Relaxed structures from a DFT study of Ti substituting for Ru at the Σ5 (310)[001] symmetric tilt grain boundary in CsCl-type RuAl

They can include metastable forms and reference structures, such as a clean host or a free molecule. Learned potentials proposed many of the starting structures, and made any amorphous part.

A periodic cell (Al78Ru77Ti), relaxed in r2SCAN with the first 24 atoms held:
156
Lattice="8.9491 0 0 0 9.4332 0 0 0 25.0331" pbc="T T T"
Ru 1.492 8.683 0.612
Ru 4.475 8.683 0.612
Ru 7.458 8.683 0.612
Al 0 4.099 0.861
Al 2.983 4.099 0.861
Al 5.966 4.099 0.861
Ru 1.492 5.923 1.692
Ru 4.475 5.923 1.692
Ru 7.458 5.923 1.692
Al 0 0.98 1.961
Al 2.983 0.98 1.961
Al 5.966 0.98 1.961
Al 0 8.631 23.527
Al 2.983 8.631 23.527
Al 5.966 8.631 23.527
Ru 1.492 3.82 23.87
Ru 4.475 3.82 23.87
Ru 7.458 3.82 23.87
Al 0 1.786 24.472
Al 2.983 1.786 24.472
Al 5.966 1.786 24.472
Ru 0 6.539 24.729
Ru 2.983 6.539 24.729
Ru 5.966 6.539 24.729
Ru 1.492 2.958 2.542
Ru 4.475 2.958 2.54
Ru 7.458 2.958 2.542
Al 0 7.752 2.627
Al 2.983 7.753 2.628
Al 5.967 7.753 2.628
Al 0 4.807 3.619
Al 2.983 4.807 3.618
Al 5.967 4.807 3.618
Ru 1.491 0.102 3.685
Ru 4.475 0.103 3.685
Ru 7.458 0.103 3.685
Al 0.001 2.027 4.538
Al 2.985 2.028 4.537
Al 5.965 2.028 4.537
Ru 1.491 6.718 4.478
Ru 4.474 6.718 4.477
Ru 7.458 6.717 4.478
Ru 1.492 3.868 5.483
Ru 4.475 3.87 5.48
Ru 7.458 3.868 5.483
Al 0 8.552 5.546
Al 2.983 8.552 5.545
Al 5.967 8.551 5.545
Ru 1.496 1.038 6.432
Ru 4.476 1.039 6.436
Ru 7.456 1.038 6.431
Al 0.001 5.797 6.354
Al 2.984 5.797 6.351
Al 5.967 5.797 6.351
Al 0.002 2.878 7.384
Al 2.988 2.883 7.383
Al 5.964 2.883 7.383
Ru 1.493 7.618 7.405
Ru 4.476 7.62 7.4
Ru 7.458 7.618 7.404
Ru 1.495 4.826 8.216
Ru 4.476 4.82 8.213
Ru 7.459 4.825 8.216
Al 0.002 0.103 8.291
Al 2.994 0.106 8.303
Al 5.959 0.106 8.303
Al 0.002 6.597 9.296
Al 2.993 6.601 9.283
Al 5.96 6.6 9.282
Ru 1.499 1.977 9.358
Ru 4.477 2 9.403
Ru 7.455 1.977 9.357
Al 0.003 3.944 9.961
Al 2.976 3.95 9.975
Al 5.977 3.951 9.974
Ru 1.505 8.456 10.174
Ru 4.477 8.471 10.185
Ru 7.449 8.456 10.174
Al 0.002 0.747 10.967
Al 2.985 0.798 11.032
Al 5.97 0.798 11.032
Ru 4.476 5.568 11.321
Ru 1.502 5.558 11.352
Ru 7.451 5.556 11.353
Al 0.002 7.644 11.942
Al 2.986 7.636 11.955
Al 5.967 7.636 11.954
Ru 3.15 2.939 12.171
Ru 5.8 2.94 12.17
Ti 0.002 2.854 12.453
Ru 1.492 0.671 13.091
Ru 7.462 0.671 13.091
Ru 4.478 0.747 13.153
Al 0.003 5.438 13.421
Al 3.026 5.365 13.393
Al 5.926 5.365 13.393
Ru 1.514 3.569 14.196
Ru 7.439 3.569 14.195
Ru 4.476 3.507 14.273
Al 0.002 8.442 14.468
Al 2.998 8.444 14.483
Al 5.957 8.444 14.482
Al 0.002 1.691 15.128
Al 2.967 1.668 15.128
Al 5.987 1.669 15.128
Ru 1.508 6.488 15.098
Ru 4.477 6.476 15.124
Ru 7.446 6.488 15.096
Al 0.002 4.627 16.138
Al 2.983 4.629 16.167
Al 5.97 4.629 16.166
Ru 1.49 9.333 16.201
Ru 4.477 9.336 16.215
Ru 7.464 9.333 16.201
Ru 1.489 2.712 16.997
Ru 4.476 2.709 17
Ru 7.464 2.712 16.997
Al 0.002 7.405 17.065
Al 2.98 7.413 17.081
Al 5.973 7.413 17.081
Ru 1.491 5.556 18.019
Ru 4.476 5.561 18.031
Ru 7.462 5.556 18.019
Al 0.002 0.88 18.064
Al 2.979 0.88 18.068
Al 5.973 0.88 18.068
Al 0.001 3.635 18.887
Al 2.982 3.632 18.888
Al 5.969 3.631 18.888
Ru 1.488 8.394 18.957
Ru 4.475 8.394 18.957
Ru 7.462 8.394 18.957
Ru 1.489 1.808 19.929
Ru 4.475 1.808 19.929
Ru 7.461 1.808 19.93
Al 0.001 6.542 19.915
Al 2.98 6.545 19.917
Al 5.97 6.545 19.917
Ru 1.492 4.607 20.762
Ru 4.475 4.605 20.761
Ru 7.457 4.607 20.762
Al 0 9.318 20.825
Al 2.982 9.319 20.822
Al 5.968 9.319 20.822
Al 0 2.827 21.82
Al 2.982 2.825 21.818
Al 5.968 2.825 21.818
Ru 1.492 7.447 21.873
Ru 4.475 7.448 21.872
Ru 7.458 7.447 21.873
Al 0 5.486 22.533
Al 2.984 5.486 22.533
Al 5.966 5.486 22.533
Ru 1.492 0.953 22.701
Ru 4.475 0.953 22.701
Ru 7.457 0.953 22.701

A periodic cell (Al78Ru77Ti), relaxed in r2SCAN with the first 24 atoms held:
156
Lattice="8.9491 0 0 0 9.4332 0 0 0 25.0331" pbc="T T T"
Ru 1.492 8.683 0.612
Ru 4.475 8.683 0.612
Ru 7.458 8.683 0.612
Al 0 4.099 0.861
Al 2.983 4.099 0.861
Al 5.966 4.099 0.861
Ru 1.492 5.923 1.692
Ru 4.475 5.923 1.692
Ru 7.458 5.923 1.692
Al 0 0.98 1.961
Al 2.983 0.98 1.961
Al 5.966 0.98 1.961
Al 0 8.631 23.527
Al 2.983 8.631 23.527
Al 5.966 8.631 23.527
Ru 1.492 3.82 23.87
Ru 4.475 3.82 23.87
Ru 7.458 3.82 23.87
Al 0 1.786 24.472
Al 2.983 1.786 24.472
Al 5.966 1.786 24.472
Ru 0 6.539 24.729
Ru 2.983 6.539 24.729
Ru 5.966 6.539 24.729
Ru 1.492 2.959 2.536
Ru 4.475 2.959 2.537
Ru 7.458 2.96 2.537
Al 0 7.751 2.629
Al 2.983 7.752 2.629
Al 5.966 7.751 2.629
Al 0.002 4.812 3.614
Al 2.981 4.813 3.614
Al 5.966 4.812 3.616
Ru 1.491 0.103 3.68
Ru 4.475 0.103 3.68
Ru 7.457 0.103 3.68
Al 0.002 2.036 4.528
Al 2.982 2.036 4.528
Al 5.967 2.037 4.528
Ru 1.491 6.719 4.481
Ru 4.474 6.719 4.481
Ru 7.458 6.718 4.481
Ru 1.492 3.878 5.478
Ru 4.471 3.88 5.474
Ru 7.462 3.88 5.475
Al 0.001 8.556 5.538
Al 2.982 8.556 5.538
Al 5.966 8.556 5.539
Ru 4.472 1.05 6.412
Ru 7.462 1.05 6.412
Ru 1.493 1.051 6.419
Al 0.004 5.795 6.367
Al 2.981 5.795 6.367
Al 5.967 5.796 6.366
Al 5.968 2.917 7.348
Al 0.012 2.902 7.379
Al 2.974 2.902 7.379
Ru 1.492 7.63 7.402
Ru 4.471 7.629 7.393
Ru 7.463 7.628 7.394
Ru 1.493 4.831 8.246
Ru 4.469 4.833 8.235
Ru 7.467 4.833 8.236
Al 0.011 0.118 8.275
Al 2.975 0.118 8.275
Al 5.968 0.117 8.267
Ru 4.5 2.009 9.289
Ru 7.436 2.009 9.289
Al 0.014 6.622 9.296
Al 2.972 6.622 9.295
Al 5.967 6.605 9.274
Ru 1.494 2.006 9.371
Al 2.988 3.961 10.033
Al 5.968 3.965 10.014
Al 8.948 3.961 10.033
Ru 4.493 8.477 10.148
Ru 7.443 8.477 10.148
Ru 1.493 8.517 10.215
Al 3.088 0.829 10.891
Al 8.848 0.828 10.89
Al 5.968 0.823 10.982
Ru 4.482 5.66 11.323
Ru 7.453 5.66 11.324
Ru 1.494 5.629 11.352
Al 3.015 7.679 11.964
Al 5.968 7.676 11.957
Al 8.921 7.68 11.965
Ru 0.081 2.83 12.224
Ru 2.902 2.831 12.224
Ru 5.966 2.886 12.197
Ti 1.493 0.82 13.028
Ru 4.438 0.664 13.122
Ru 7.499 0.663 13.121
Al 3.008 5.326 13.364
Al 5.967 5.324 13.362
Al 8.928 5.325 13.364
Ru 1.492 3.515 14.247
Ru 4.474 3.482 14.202
Ru 7.461 3.482 14.202
Al 3.039 8.407 14.51
Al 5.968 8.413 14.497
Al 8.897 8.407 14.511
Ru 1.494 6.475 15.032
Ru 4.487 6.431 15.096
Ru 7.449 6.43 15.095
Al 3.021 1.701 15.23
Al 5.968 1.664 15.155
Al 8.915 1.702 15.23
Al 5.968 4.589 16.144
Al 2.989 4.608 16.152
Al 8.946 4.608 16.152
Ru 1.494 9.346 16.172
Ru 4.487 9.312 16.227
Ru 7.449 9.312 16.227
Ru 1.493 2.714 17.036
Ru 4.487 2.706 17.037
Ru 7.449 2.706 17.036
Al 0.011 7.394 17.065
Al 2.975 7.394 17.065
Al 5.967 7.382 17.079
Ru 4.474 5.547 18.017
Ru 7.46 5.547 18.017
Ru 1.493 5.553 18.01
Al 0.004 0.866 18.075
Al 2.981 0.866 18.075
Al 5.967 0.866 18.087
Al 0.002 3.633 18.905
Al 2.982 3.633 18.905
Al 5.967 3.637 18.915
Ru 1.492 8.38 18.96
Ru 4.472 8.379 18.962
Ru 7.461 8.379 18.962
Ru 1.492 1.798 19.937
Ru 4.472 1.8 19.937
Ru 7.461 1.8 19.937
Al 0.001 6.531 19.914
Al 2.983 6.531 19.915
Al 5.967 6.533 19.916
Ru 1.492 4.604 20.77
Ru 4.473 4.604 20.772
Ru 7.459 4.603 20.772
Al 0.001 9.312 20.826
Al 2.983 9.312 20.826
Al 5.966 9.312 20.824
Al 0.002 2.822 21.822
Al 2.982 2.822 21.821
Al 5.966 2.822 21.821
Ru 1.492 7.444 21.875
Ru 4.476 7.444 21.875
Ru 7.457 7.444 21.875
Al 0.001 5.486 22.537
Al 2.983 5.486 22.537
Al 5.966 5.485 22.537
Ru 1.492 0.95 22.706
Ru 4.475 0.951 22.704
Ru 7.457 0.951 22.704

A periodic cell (Al78Ru77Ti), relaxed in r2SCAN with the first 24 atoms held:
156
Lattice="8.9491 0 0 0 9.4332 0 0 0 25.0331" pbc="T T T"
Ru 1.492 8.683 0.612
Ru 4.475 8.683 0.612
Ru 7.458 8.683 0.612
Al 0 4.099 0.861
Al 2.983 4.099 0.861
Al 5.966 4.099 0.861
Ru 1.492 5.923 1.692
Ru 4.475 5.923 1.692
Ru 7.458 5.923 1.692
Al 0 0.98 1.961
Al 2.983 0.98 1.961
Al 5.966 0.98 1.961
Al 0 8.631 23.527
Al 2.983 8.631 23.527
Al 5.966 8.631 23.527
Ru 1.492 3.82 23.87
Ru 4.475 3.82 23.87
Ru 7.458 3.82 23.87
Al 0 1.786 24.472
Al 2.983 1.786 24.472
Al 5.966 1.786 24.472
Ru 0 6.539 24.729
Ru 2.983 6.539 24.729
Ru 5.966 6.539 24.729
Ru 1.492 2.962 2.539
Ru 4.475 2.962 2.539
Ru 7.458 2.962 2.538
Al 0.001 7.755 2.627
Al 2.983 7.755 2.627
Al 5.966 7.754 2.628
Al 0.001 4.818 3.616
Al 2.983 4.818 3.616
Al 5.967 4.818 3.615
Ru 1.492 0.111 3.684
Ru 4.474 0.109 3.683
Ru 7.458 0.109 3.684
Al 0.001 2.044 4.53
Al 2.984 2.044 4.531
Al 5.967 2.043 4.53
Ru 1.492 6.728 4.481
Ru 4.474 6.729 4.481
Ru 7.458 6.729 4.481
Ru 1.493 3.889 5.482
Ru 4.475 3.889 5.477
Ru 7.459 3.888 5.477
Al 0.002 8.568 5.541
Al 2.982 8.568 5.541
Al 5.967 8.568 5.542
Ru 1.493 1.062 6.421
Ru 4.475 1.062 6.418
Ru 7.46 1.062 6.417
Al 0.004 5.812 6.362
Al 2.982 5.812 6.362
Al 5.968 5.814 6.359
Al 0.007 2.919 7.377
Al 2.98 2.919 7.377
Al 5.968 2.916 7.371
Ru 1.493 7.647 7.404
Ru 4.472 7.647 7.396
Ru 7.463 7.647 7.396
Ru 4.476 4.85 8.222
Ru 7.461 4.85 8.222
Ru 1.494 4.857 8.244
Al 0.005 0.141 8.292
Al 2.982 0.141 8.292
Al 5.969 0.137 8.285
Ru 4.477 2.007 9.311
Ru 7.461 2.008 9.31
Al 0.003 6.643 9.292
Al 2.984 6.643 9.292
Al 5.968 6.651 9.269
Ru 1.494 2.023 9.356
Al 2.99 3.975 10.001
Al 5.969 3.955 9.993
Al 8.948 3.975 10.001
Ru 1.494 8.528 10.171
Ru 4.475 8.531 10.165
Ru 7.463 8.531 10.164
Al 0.005 0.868 11.024
Al 2.984 0.868 11.024
Al 5.97 0.864 10.997
Ru 4.502 5.662 11.279
Ru 7.435 5.662 11.278
Ru 1.494 5.61 11.416
Al 0.001 7.707 11.931
Al 2.986 7.706 11.931
Al 5.97 7.714 11.938
Ru 5.966 2.944 12.221
Ru 0.051 2.996 12.242
Ru 2.932 2.996 12.242
Ru 4.481 0.706 13.121
Ru 7.456 0.702 13.121
Ru 1.494 0.727 13.171
Al 3.146 5.425 13.344
Al 8.789 5.425 13.344
Al 5.969 5.352 13.373
Ti 1.493 3.468 14.106
Ru 4.481 3.494 14.258
Ru 7.454 3.494 14.258
Al 2.991 8.392 14.485
Al 5.968 8.416 14.485
Al 8.945 8.391 14.485
Ru 1.494 6.376 14.986
Ru 4.498 6.449 15.139
Ru 7.439 6.448 15.139
Al 3.067 1.58 15.164
Al 5.968 1.637 15.166
Al 8.868 1.58 15.164
Al 3.031 4.621 16.176
Al 5.968 4.584 16.174
Al 8.905 4.62 16.176
Ru 1.493 9.295 16.202
Ru 4.485 9.273 16.231
Ru 7.451 9.273 16.231
Ru 1.494 2.701 16.887
Ru 4.476 2.682 17.028
Ru 7.459 2.682 17.028
Al 0.02 7.368 17.075
Al 2.966 7.368 17.075
Al 5.968 7.368 17.107
Ru 1.493 5.519 17.999
Ru 4.479 5.533 18.049
Ru 7.456 5.533 18.049
Al 0.008 0.857 18.062
Al 2.978 0.858 18.062
Al 5.968 0.857 18.084
Al 0.012 3.607 18.885
Al 2.973 3.607 18.885
Al 5.967 3.602 18.905
Ru 1.492 8.373 18.96
Ru 4.468 8.371 18.965
Ru 7.465 8.371 18.965
Ru 1.492 1.785 19.934
Ru 4.465 1.786 19.939
Ru 7.469 1.786 19.939
Al 0.012 6.525 19.918
Al 2.972 6.525 19.918
Al 5.967 6.537 19.933
Ru 1.492 4.591 20.766
Ru 4.473 4.593 20.765
Ru 7.46 4.593 20.765
Al 0.003 9.298 20.828
Al 2.981 9.298 20.828
Al 5.966 9.305 20.825
Al 0.001 2.819 21.821
Al 2.983 2.819 21.821
Al 5.966 2.815 21.817
Ru 1.492 7.434 21.883
Ru 4.475 7.436 21.88
Ru 7.458 7.436 21.881
Al 0.001 5.476 22.535
Al 2.983 5.476 22.535
Al 5.966 5.475 22.535
Ru 1.492 0.949 22.699
Ru 4.475 0.948 22.704
Ru 7.457 0.948 22.704

A periodic cell (Al78Ru77Ti), relaxed in r2SCAN with the first 24 atoms held:
156
Lattice="8.9491 0 0 0 9.4332 0 0 0 25.0331" pbc="T T T"
Ru 1.492 8.683 0.612
Ru 4.475 8.683 0.612
Ru 7.458 8.683 0.612
Al 0 4.099 0.861
Al 2.983 4.099 0.861
Al 5.966 4.099 0.861
Ru 1.492 5.923 1.692
Ru 4.475 5.923 1.692
Ru 7.458 5.923 1.692
Al 0 0.98 1.961
Al 2.983 0.98 1.961
Al 5.966 0.98 1.961
Al 0 8.631 23.527
Al 2.983 8.631 23.527
Al 5.966 8.631 23.527
Ru 1.492 3.82 23.87
Ru 4.475 3.82 23.87
Ru 7.458 3.82 23.87
Al 0 1.786 24.472
Al 2.983 1.786 24.472
Al 5.966 1.786 24.472
Ru 0 6.539 24.729
Ru 2.983 6.539 24.729
Ru 5.966 6.539 24.729
Ru 1.492 2.957 2.534
Ru 4.475 2.956 2.533
Ru 7.458 2.956 2.533
Al 0.002 7.75 2.625
Al 2.981 7.75 2.625
Al 5.966 7.749 2.627
Al 0.002 4.807 3.612
Al 2.982 4.808 3.612
Al 5.967 4.808 3.611
Ru 1.492 0.098 3.678
Ru 4.473 0.098 3.678
Ru 7.459 0.098 3.678
Al 0.002 2.026 4.53
Al 2.982 2.025 4.529
Al 5.967 2.026 4.528
Ru 1.492 6.713 4.481
Ru 4.469 6.715 4.476
Ru 7.463 6.715 4.476
Ru 1.492 3.869 5.474
Ru 4.473 3.867 5.466
Ru 7.461 3.867 5.466
Al 0.007 8.547 5.54
Al 2.977 8.547 5.54
Al 5.967 8.549 5.529
Al 5.967 5.793 6.333
Ru 1.493 1.037 6.423
Ru 4.472 1.032 6.413
Ru 7.462 1.032 6.414
Al 0.016 5.779 6.365
Al 2.969 5.779 6.366
Al 0.009 2.89 7.36
Al 2.977 2.89 7.359
Al 5.967 2.879 7.35
Ru 1.493 7.613 7.41
Ru 4.476 7.614 7.382
Ru 7.459 7.614 7.383
Ru 4.497 4.825 8.2
Ru 7.439 4.824 8.199
Al 0.01 0.099 8.291
Al 2.977 0.099 8.291
Al 5.967 0.066 8.273
Ru 1.493 4.832 8.329
Ru 4.506 1.932 9.299
Ru 7.43 1.932 9.3
Ru 1.494 1.991 9.338
Al 3.025 6.628 9.252
Al 5.968 6.623 9.28
Al 8.911 6.628 9.252
Al 3.127 3.841 9.924
Al 8.809 3.841 9.923
Al 5.968 3.93 9.989
Ru 1.494 8.452 10.207
Ru 4.473 8.489 10.184
Ru 7.464 8.489 10.183
Al 0.015 0.841 11.01
Al 2.973 0.841 11.009
Al 5.969 0.811 11.025
Ti 1.493 5.354 11.323
Ru 4.415 5.61 11.326
Ru 7.521 5.609 11.327
Al 5.969 7.657 11.949
Al 3.021 7.706 11.982
Al 8.915 7.706 11.983
Ru 5.967 2.923 12.208
Ru 0.011 2.985 12.202
Ru 2.974 2.985 12.203
Ru 4.46 0.704 13.126
Ru 7.478 0.703 13.126
Ru 1.494 0.81 13.144
Al 5.968 5.367 13.387
Al 3.089 5.396 13.488
Al 8.848 5.396 13.489
Ru 4.492 3.512 14.234
Ru 7.444 3.512 14.234
Ru 1.493 3.582 14.212
Al 0.004 8.452 14.499
Al 2.984 8.453 14.499
Al 5.968 8.46 14.481
Al 0.008 1.7 15.142
Al 2.979 1.7 15.142
Al 5.968 1.672 15.147
Ru 1.494 6.494 15.072
Ru 4.506 6.492 15.164
Ru 7.431 6.491 15.164
Al 0.003 4.627 16.167
Al 2.984 4.627 16.167
Al 5.968 4.614 16.173
Ru 1.494 9.346 16.215
Ru 4.475 9.341 16.217
Ru 7.462 9.341 16.218
Ru 1.493 2.723 17.009
Ru 4.476 2.715 17.017
Ru 7.46 2.715 17.017
Al 0.01 7.416 17.085
Al 2.977 7.416 17.085
Al 5.968 7.43 17.112
Ru 1.493 5.564 18.025
Ru 4.474 5.563 18.036
Ru 7.462 5.562 18.036
Al 0.003 0.886 18.077
Al 2.983 0.886 18.077
Al 5.968 0.882 18.079
Al 0.002 3.639 18.899
Al 2.983 3.639 18.898
Al 5.967 3.638 18.899
Ru 1.492 8.399 18.965
Ru 4.471 8.4 18.969
Ru 7.463 8.4 18.969
Ru 1.492 1.814 19.936
Ru 4.475 1.812 19.937
Ru 7.458 1.812 19.937
Al 0.003 6.547 19.923
Al 2.981 6.547 19.923
Al 5.967 6.548 19.924
Ru 1.492 4.609 20.77
Ru 4.475 4.609 20.769
Ru 7.458 4.609 20.769
Al 0.003 9.324 20.83
Al 2.981 9.324 20.83
Al 5.967 9.323 20.829
Al 0 2.827 21.823
Al 2.983 2.827 21.823
Al 5.966 2.828 21.824
Ru 1.492 7.449 21.878
Ru 4.475 7.45 21.876
Ru 7.458 7.45 21.877
Al 0 5.487 22.537
Al 2.984 5.487 22.537
Al 5.966 5.487 22.537
Ru 1.492 0.954 22.706
Ru 4.475 0.954 22.704
Ru 7.458 0.954 22.705

A periodic cell (Al78Ru77Ti), relaxed in r2SCAN with the first 24 atoms held:
156
Lattice="8.9491 0 0 0 9.4332 0 0 0 25.0331" pbc="T T T"
Ru 1.492 8.683 0.612
Ru 4.475 8.683 0.612
Ru 7.458 8.683 0.612
Al 0 4.099 0.861
Al 2.983 4.099 0.861
Al 5.966 4.099 0.861
Ru 1.492 5.923 1.692
Ru 4.475 5.923 1.692
Ru 7.458 5.923 1.692
Al 0 0.98 1.961
Al 2.983 0.98 1.961
Al 5.966 0.98 1.961
Al 0 8.631 23.527
Al 2.983 8.631 23.527
Al 5.966 8.631 23.527
Ru 1.492 3.82 23.87
Ru 4.475 3.82 23.87
Ru 7.458 3.82 23.87
Al 0 1.786 24.472
Al 2.983 1.786 24.472
Al 5.966 1.786 24.472
Ru 0 6.539 24.729
Ru 2.983 6.539 24.729
Ru 5.966 6.539 24.729
Ru 1.492 2.956 2.53
Ru 4.473 2.958 2.529
Ru 7.459 2.958 2.529
Al 5.966 7.747 2.636
Al 8.948 7.75 2.63
Al 2.984 7.75 2.63
Al -0.001 4.801 3.619
Al 2.984 4.802 3.619
Al 5.966 4.813 3.619
Ru 1.492 0.089 3.68
Ru 4.475 0.101 3.681
Ru 7.458 0.101 3.681
Al 0.013 2.034 4.528
Al 2.971 2.033 4.528
Al 5.966 2.053 4.498
Ru 1.491 6.713 4.501
Ru 4.461 6.712 4.482
Ru 7.471 6.711 4.483
Ru 1.492 3.876 5.48
Ru 4.475 3.87 5.479
Ru 7.458 3.87 5.479
Al 5.966 8.528 5.539
Al -0.001 8.552 5.552
Al 2.984 8.552 5.552
Ru 1.492 1.024 6.431
Ru 4.496 1.05 6.379
Ru 7.437 1.05 6.379
Al 2.989 5.784 6.385
Al 5.966 5.799 6.362
Al 8.944 5.783 6.385
Al 5.966 2.848 7.376
Al 0.012 2.881 7.376
Al 2.974 2.881 7.376
Ru 4.465 7.619 7.403
Ru 7.468 7.618 7.403
Ru 1.492 7.689 7.653
Al 3.097 0.202 8.215
Al 8.837 0.203 8.215
Ru 1.492 4.824 8.247
Ru 4.502 4.752 8.219
Ru 7.432 4.751 8.219
Al 5.967 0.106 8.283
Al 3.149 6.461 9.263
Al 8.785 6.46 9.263
Al 5.967 6.587 9.27
Ru 1.493 1.907 9.36
Ru 4.485 1.97 9.364
Ru 7.451 1.97 9.363
Al 0.02 3.906 10.017
Al 2.965 3.907 10.017
Al 5.967 3.923 10.029
Ti 1.492 8.34 9.962
Ru 4.414 8.47 10.183
Ru 7.522 8.47 10.182
Al 2.988 0.82 11.041
Al 5.968 0.778 11.021
Al 8.948 0.821 11.042
Ru 1.493 5.796 11.248
Ru 4.47 5.597 11.345
Ru 7.464 5.597 11.346
Al 5.967 7.631 11.936
Al 3.054 7.673 12.06
Al 8.88 7.673 12.06
Ru 2.986 2.902 12.238
Ru 5.965 2.886 12.226
Ru 8.946 2.902 12.238
Ru 4.474 0.757 13.148
Ru 7.462 0.757 13.149
Ru 1.494 0.754 13.154
Al 0.044 5.332 13.363
Al 2.942 5.332 13.363
Al 5.967 5.336 13.382
Ru 1.492 3.506 14.243
Ru 4.473 3.519 14.227
Ru 7.461 3.52 14.227
Al 0.014 8.47 14.522
Al 2.973 8.47 14.522
Al 5.967 8.451 14.477
Ru 4.465 6.484 15.046
Ru 7.471 6.484 15.046
Ru 1.493 6.479 15.092
Al 2.991 1.688 15.177
Al 5.967 1.69 15.161
Al 8.943 1.688 15.177
Al 5.967 4.64 16.144
Al 8.948 4.631 16.15
Al 2.986 4.631 16.15
Ru 1.493 9.342 16.238
Ru 4.483 9.335 16.218
Ru 7.452 9.335 16.218
Ru 1.493 2.722 17.024
Ru 4.479 2.725 17.016
Ru 7.456 2.726 17.016
Al 2.989 7.402 17.07
Al 5.968 7.398 17.053
Al 8.945 7.403 17.07
Ru 1.493 5.563 18.02
Ru 4.477 5.564 18.014
Ru 7.457 5.564 18.014
Al 2.991 0.889 18.082
Al 5.967 0.889 18.078
Al 8.943 0.889 18.082
Al 2.985 3.643 18.898
Al 5.967 3.644 18.897
Al 8.948 3.643 18.898
Ru 1.492 8.396 18.957
Ru 4.478 8.393 18.954
Ru 7.455 8.394 18.954
Ru 1.492 1.812 19.939
Ru 4.476 1.814 19.938
Ru 7.457 1.814 19.938
Al -0.001 6.546 19.915
Al 2.984 6.546 19.915
Al 5.966 6.545 19.915
Ru 1.492 4.611 20.765
Ru 4.475 4.611 20.765
Ru 7.458 4.612 20.765
Al 2.985 9.32 20.823
Al 5.966 9.32 20.823
Al 8.948 9.32 20.823
Al 0 2.829 21.823
Al 2.983 2.829 21.823
Al 5.966 2.83 21.824
Ru 1.492 7.45 21.873
Ru 4.475 7.45 21.873
Ru 7.458 7.45 21.873
Al 0 5.489 22.534
Al 2.983 5.489 22.534
Al 5.966 5.489 22.535
Ru 1.492 0.953 22.703
Ru 4.475 0.954 22.702
Ru 7.458 0.954 22.702
